Relaxed structures from a DFT study of these cases:
- solid Hf(C13H21)(Me)3 (C13H21 has SMILES CC(C)(C)c1cc[c-](C(C)(C)C)c1); molecular crystal, 4 formula units per primitive cell
- gaseous Hf(C13H21)(Me)3 (C13H21 has SMILES CC(C)(C)c1cc[c-](C(C)(C)C)c1); 4 formula units per primitive cell

They can include metastable forms, forms that only their symmetry keeps from distorting, and reference structures, such as a clean host or a free molecule. Many lattices were held, and may come from another functional.

The crystal (HfC16H30), relaxed in rev-vdW-DF2 with the lattice free:
{"group": "P2_1/c", "cell": {"a": 13.101, "b": 9.431, "c": 15.824, "beta": 122.01}, "sites": [["C", "4e", 0.013, 0.1002, 0.7381], ["C", "4e", 0.0815, 0.1172, 0.4149], ["C", "4e", 0.0955, 0.0403, 0.1998], ["C", "4e", 0.1097, 0.5384, 0.791], ["C", "4e", 0.1475, 0.2262, 0.4858], ["C", "4e", 0.1496, 0.6957, 0.0309], ["C", "4e", 0.1509, 0.0671, 0.3759], ["C", "4e", 0.2021, 0.6583, 0.8187], ["C", "4e", 0.2589, 0.2447, 0.4921], ["C", "4e", 0.2616, 0.1442, 0.4256], ["C", "4e", 0.2893, 0.0753, 0.7025], ["C", "4e", 0.3287, 0.065, 0.1237], ["C", "4e", 0.3431, 0.0317, 0.9738], ["C", "4e", 0.3526, 0.1413, 0.0501], ["C", "4e", 0.4331, 0.5937, 0.0949], ["C", "4e", 0.4803, 0.2041, 0.1072], ["H", "4e", 0.0074, 0.5794, 0.106], ["H", "4e", 0.009, 0.1538, 0.6747], ["H", "4e", 0.0249, 0.1218, 0.1729], ["H", "4e", 0.0432, 0.1773, 0.7989], ["H", "4e", 0.0509, 0.6852, 0.9905], ["H", "4e", 0.0697, 0.5357, 0.6385], ["H", "4e", 0.0816, 0.016, 0.7642], ["H", "4e", 0.1172, 0.2145, 0.0274], ["H", "4e", 0.1699, 0.7239, 0.4909], ["H", "4e", 0.1703, 0.7312, 0.755], ["H", "4e", 0.1799, 0.7415, 0.1053], ["H", "4e", 0.1802, 0.0921, 0.218], ["H", "4e", 0.2157, 0.7208, 0.8827], ["H", "4e", 0.2244, 0.1506, 0.7018], ["H", "4e", 0.2398, 0.0132, 0.085], ["H", "4e", 0.2518, 0.5139, 0.4313], ["H", "4e", 0.2885, 0.5209, 0.2426], ["H", "4e", 0.2902, 0.6158, 0.8375], ["H", "4e", 0.3335, 0.1384, 0.1798], ["H", "4e", 0.3346, 0.1323, 0.4121], ["H", "4e", 0.3617, 0.0806, 0.92], ["H", "4e", 0.38, 0.1232, 0.749], ["H", "4e", 0.3971, 0.5184, 0.6634], ["H", "4e", 0.408, 0.5553, 0.5124], ["H", "4e", 0.4262, 0.6522, 0.0315], ["H", "4e", 0.4527, 0.6186, 0.3577], ["H", "4e", 0.4546, 0.673, 0.1541], ["H", "4e", 0.4892, 0.0212, 0.3757], ["H", "4e", 0.4927, 0.2229, 0.6664], ["H", "4e", 0.4996, 0.2369, 0.5571], ["Hf", "4e", 0.2584, 0.501, 0.0581]]}

A free molecule (16 C, 30 H and 1 Hf atoms), relaxed in rev-vdW-DF2:
47
pbc="F F F"
H 0.309 3.959 -1.022
H -0.608 3.008 -2.221
H 0.92 3.799 -2.684
H 0.441 0.839 -3.171
H 1.958 0.209 -2.48
H 1.98 1.677 -3.488
H 3.213 1.587 -0.705
H 2.481 3.073 -0.05
H 3.113 3.05 -1.722
H 2.625 -1.06 2.324
H 2.024 -1.884 3.789
H 1.737 -0.135 3.561
H -0.721 -0.603 3.983
H -0.426 -2.353 4.084
H -1.63 -1.723 2.932
H -0.341 -3.064 1.109
H 0.858 -3.566 2.326
H 1.39 -2.742 0.841
H -3.57 -0.857 1.123
H -2.673 -2.385 0.976
H -3.685 -1.821 -0.368
H 0.305 -2.686 -1.479
H -0.033 -1.602 -2.847
H -1.311 -2.666 -2.223
H -3.165 0.059 -2.618
H -1.918 1.296 -2.884
H -3.148 1.533 -1.623
H -1.18 2.575 0.261
H -1.561 0.795 2.241
H 1.81 -0.569 -0.164
C 0.403 3.265 -1.871
C 1.405 1.129 -2.724
C 2.587 2.456 -0.956
C 1.793 -1.105 3.044
C -0.649 -1.528 3.389
C 0.598 -2.774 1.605
C 1.203 2.014 -1.481
C 0.46 -1.425 2.332
C -2.987 -1.481 0.424
C -0.458 -2.024 -1.918
C -2.497 0.779 -2.101
C -0.584 1.68 0.429
C -0.787 0.736 1.479
C 0.968 0.018 0.202
C 0.518 1.252 -0.357
C 0.186 -0.291 1.356
Hf -1.352 -0.442 -0.652

A free molecule (16 C, 30 H and 1 Hf atoms), relaxed in rev-vdW-DF2:
47
pbc="F F F"
H -0.059 2.701 -2.638
H 1.581 3.271 -3.036
H 0.842 3.72 -1.482
H 0.831 0.318 -3.174
H 2.22 -0.329 -2.264
H 2.463 0.976 -3.45
H 3.429 1.15 -0.555
H 2.808 2.778 -0.183
H 3.584 2.457 -1.76
H 1.48 -1.598 4.15
H 1.444 0.124 3.674
H 2.284 -1.065 2.648
H -1.076 0.016 3.951
H -1.024 -1.728 4.291
H -2.053 -1.112 2.974
H 0.929 -2.762 1.274
H -0.84 -2.843 1.467
H 0.225 -3.31 2.815
H -3.764 -0.265 0.788
H -3.023 -1.858 1.055
H -3.809 -1.496 -0.496
H -0.346 -3.013 -1
H 0.31 -2.063 -2.35
H -1.403 -2.539 -2.347
H -2.682 1.75 -2.135
H -2.995 0.145 -2.837
H -1.499 1.012 -3.237
H -0.857 2.707 -0.152
H -1.617 1.251 1.977
H 1.724 -0.8 0.069
C 0.937 2.907 -2.22
C 1.777 0.589 -2.68
C 2.928 2.031 -0.984
C 1.406 -0.908 3.293
C -1.088 -0.981 3.484
C 0.102 -2.6 1.982
C 1.558 1.653 -1.589
C 0.093 -1.157 2.519
C -3.174 -1.063 0.305
C -0.571 -2.19 -1.7
C -2.202 0.796 -2.414
C -0.398 1.776 0.173
C -0.801 1.003 1.302
C 0.94 -0.076 0.284
C 0.697 1.122 -0.454
C 0.038 -0.139 1.39
Hf -1.346 -0.358 -0.728
